Relaxed structures from a DFT study of these cases:
- Si in place of one Al atom in the top plane of the Al-terminated RuAl(100) surface
- Si in place of one Al atom 2.8 Å below the Al-terminated RuAl(100) surface
- Si in place of one Al atom 5.8 Å below the Al-terminated RuAl(100) surface

They can include metastable forms, forms that only their symmetry keeps from distorting, and reference structures, such as a clean host or a free molecule. Many lattices were held, and may come from another functional. Learned potentials proposed many of the starting structures, and made any amorphous part.

A slab (39 Al, 32 Ru and 1 Si atoms), relaxed in rev-vdW-DF2 with the first 24 atoms held:
72
Lattice="8.4615 0 0 0 8.4615 0 0 0 25.5" pbc="T T F"
Al 0 0 5.5
Al 4.231 0 5.5
Al 2.115 2.115 5.5
Al 6.346 2.115 5.5
Al 0 4.231 5.5
Al 4.231 4.231 5.5
Al 2.115 6.346 5.5
Al 6.346 6.346 5.5
Ru 2.115 0 6.996
Ru 6.346 0 6.996
Ru 0 2.115 6.996
Ru 4.231 2.115 6.996
Ru 2.115 4.231 6.996
Ru 6.346 4.231 6.996
Ru 0 6.346 6.996
Ru 4.231 6.346 6.996
Al 0 0 8.492
Al 4.231 0 8.492
Al 2.115 2.115 8.492
Al 6.346 2.115 8.492
Al 0 4.231 8.492
Al 4.231 4.231 8.492
Al 2.115 6.346 8.492
Al 6.346 6.346 8.492
Ru 2.115 0 9.987
Ru 6.346 0 9.987
Ru 0 2.116 9.987
Ru 4.23 2.116 9.987
Ru 2.114 4.231 9.987
Ru 6.347 4.231 9.987
Ru 0 6.346 9.987
Ru 4.231 6.346 9.987
Al -0.001 0.001 11.474
Al 4.23 0.001 11.473
Al 2.114 2.117 11.476
Al 6.346 2.117 11.476
Al -0.001 4.232 11.476
Al 4.23 4.232 11.474
Al 2.114 6.347 11.476
Al 6.346 6.347 11.476
Ru 2.111 0.002 12.97
Ru 6.349 0.002 12.97
Ru 4.229 2.12 12.97
Ru 8.46 2.118 12.97
Ru 2.113 4.232 12.97
Ru 6.346 4.232 12.97
Ru 4.23 6.343 12.97
Ru 8.46 6.347 12.97
Al -0.001 0.001 14.447
Al 4.23 0.001 14.403
Al 4.23 4.232 14.447
Al 2.114 2.117 14.453
Al 6.345 2.117 14.453
Al 8.46 4.233 14.454
Al 2.114 6.348 14.453
Al 6.345 6.348 14.452
Ru 2.129 0.002 16.044
Ru 6.33 0.002 16.043
Ru 4.229 2.102 16.044
Ru 8.46 2.108 16.019
Ru 2.123 4.233 16.019
Ru 6.336 4.233 16.018
Ru 4.229 6.362 16.043
Ru 8.46 6.357 16.019
Si 4.23 0.001 17.082
Al 8.461 0.002 17.294
Al 2.097 2.134 17.286
Al 6.362 2.134 17.285
Al 4.23 4.232 17.294
Al 8.46 4.233 17.259
Al 2.097 6.331 17.285
Al 6.362 6.331 17.285

A slab (39 Al, 32 Ru and 1 Si atoms), relaxed in rev-vdW-DF2 with the first 24 atoms held:
72
Lattice="8.4615 0 0 0 8.4615 0 0 0 25.5" pbc="T T F"
Al 0 0 5.5
Al 4.231 0 5.5
Al 2.115 2.115 5.5
Al 6.346 2.115 5.5
Al 0 4.231 5.5
Al 4.231 4.231 5.5
Al 2.115 6.346 5.5
Al 6.346 6.346 5.5
Ru 2.115 0 6.996
Ru 6.346 0 6.996
Ru 0 2.115 6.996
Ru 4.231 2.115 6.996
Ru 2.115 4.231 6.996
Ru 6.346 4.231 6.996
Ru 0 6.346 6.996
Ru 4.231 6.346 6.996
Al 0 0 8.492
Al 4.231 0 8.492
Al 2.115 2.115 8.492
Al 6.346 2.115 8.492
Al 0 4.231 8.492
Al 4.231 4.231 8.492
Al 2.115 6.346 8.492
Al 6.346 6.346 8.492
Ru 2.111 0 9.986
Ru 6.35 0 9.986
Ru 0 2.115 9.989
Ru 4.231 2.119 9.986
Ru 2.116 4.231 9.989
Ru 6.345 4.231 9.989
Ru 0 6.347 9.989
Ru 4.231 6.342 9.986
Al 4.231 0 11.441
Al 0 0.001 11.483
Al 2.122 2.109 11.478
Al 6.34 2.109 11.478
Al 0 4.231 11.473
Al 4.23 4.231 11.483
Al 2.122 6.353 11.478
Al 6.34 6.353 11.478
Ru 2.155 0 12.994
Ru 6.305 0 12.994
Ru 0 2.111 12.96
Ru 4.23 2.075 12.994
Ru 2.12 4.231 12.96
Ru 6.341 4.231 12.961
Ru 0 6.352 12.961
Ru 4.23 6.387 12.993
Al -0.001 0.001 14.435
Si 4.23 0.001 14.435
Al 2.088 2.143 14.441
Al 6.372 2.142 14.441
Al 0 4.231 14.443
Al 4.23 4.232 14.435
Al 2.088 6.32 14.44
Al 6.372 6.32 14.44
Ru 2.148 0.001 15.959
Ru 6.312 0 15.96
Ru 4.23 2.083 15.959
Ru 8.461 2.111 16.021
Ru 2.119 4.232 16.021
Ru 6.341 4.231 16.02
Ru -0.001 6.352 16.02
Ru 4.23 6.38 15.959
Al 0 0 17.239
Al 4.23 4.231 17.239
Al 4.23 0 17.286
Al 2.129 2.102 17.253
Al 6.33 2.101 17.253
Al 0 4.231 17.268
Al 2.129 6.361 17.252
Al 6.331 6.361 17.252

A slab (39 Al, 32 Ru and 1 Si atoms), relaxed in rev-vdW-DF2 with the first 24 atoms held:
72
Lattice="8.4615 0 0 0 8.4615 0 0 0 25.5" pbc="T T F"
Al 0 0 5.5
Al 4.231 0 5.5
Al 2.115 2.115 5.5
Al 6.346 2.115 5.5
Al 0 4.231 5.5
Al 4.231 4.231 5.5
Al 2.115 6.346 5.5
Al 6.346 6.346 5.5
Ru 2.115 0 6.996
Ru 6.346 0 6.996
Ru 0 2.115 6.996
Ru 4.231 2.115 6.996
Ru 2.115 4.231 6.996
Ru 6.346 4.231 6.996
Ru 0 6.346 6.996
Ru 4.231 6.346 6.996
Al 0 0 8.492
Al 4.231 0 8.492
Al 2.115 2.115 8.492
Al 6.346 2.115 8.492
Al 0 4.231 8.492
Al 4.231 4.231 8.492
Al 2.115 6.346 8.492
Al 6.346 6.346 8.492
Ru 2.077 0 10.014
Ru 6.383 0 10.014
Ru 0 2.078 10.015
Ru 4.23 2.107 9.975
Ru 2.107 4.231 9.975
Ru 6.354 4.231 9.975
Ru -0.001 6.385 10.015
Ru 4.23 6.355 9.975
Al 4.229 0.001 11.47
Si 8.46 0.001 11.467
Al 2.142 2.144 11.468
Al 6.318 2.144 11.468
Al 4.23 4.232 11.468
Al 8.46 4.232 11.47
Al 2.142 6.32 11.468
Al 6.318 6.32 11.468
Ru 2.072 0.002 12.926
Ru 6.386 0.001 12.925
Ru 8.46 2.076 12.925
Ru 8.46 6.389 12.926
Ru 4.229 2.11 12.966
Ru 2.106 4.233 12.966
Ru 6.351 4.232 12.966
Ru 4.229 6.355 12.966
Al 4.228 0.003 14.43
Al 2.108 2.113 14.435
Al 6.349 2.112 14.435
Al 4.228 4.233 14.44
Al 8.459 4.234 14.43
Al 2.108 6.353 14.435
Al 6.348 6.354 14.435
Al 8.459 0.003 14.466
Ru 2.113 0.003 15.992
Ru 6.342 0.003 15.992
Ru 4.228 2.117 15.996
Ru 8.458 2.119 15.992
Ru 2.11 4.234 15.996
Ru 6.344 4.234 15.996
Ru 8.458 6.349 15.992
Ru 4.227 6.351 15.996
Al 4.227 0.003 17.253
Al 8.458 0.003 17.255
Al 2.112 2.119 17.252
Al 6.343 2.119 17.251
Al 4.227 4.234 17.251
Al 8.458 4.234 17.253
Al 2.112 6.349 17.252
Al 6.343 6.349 17.252
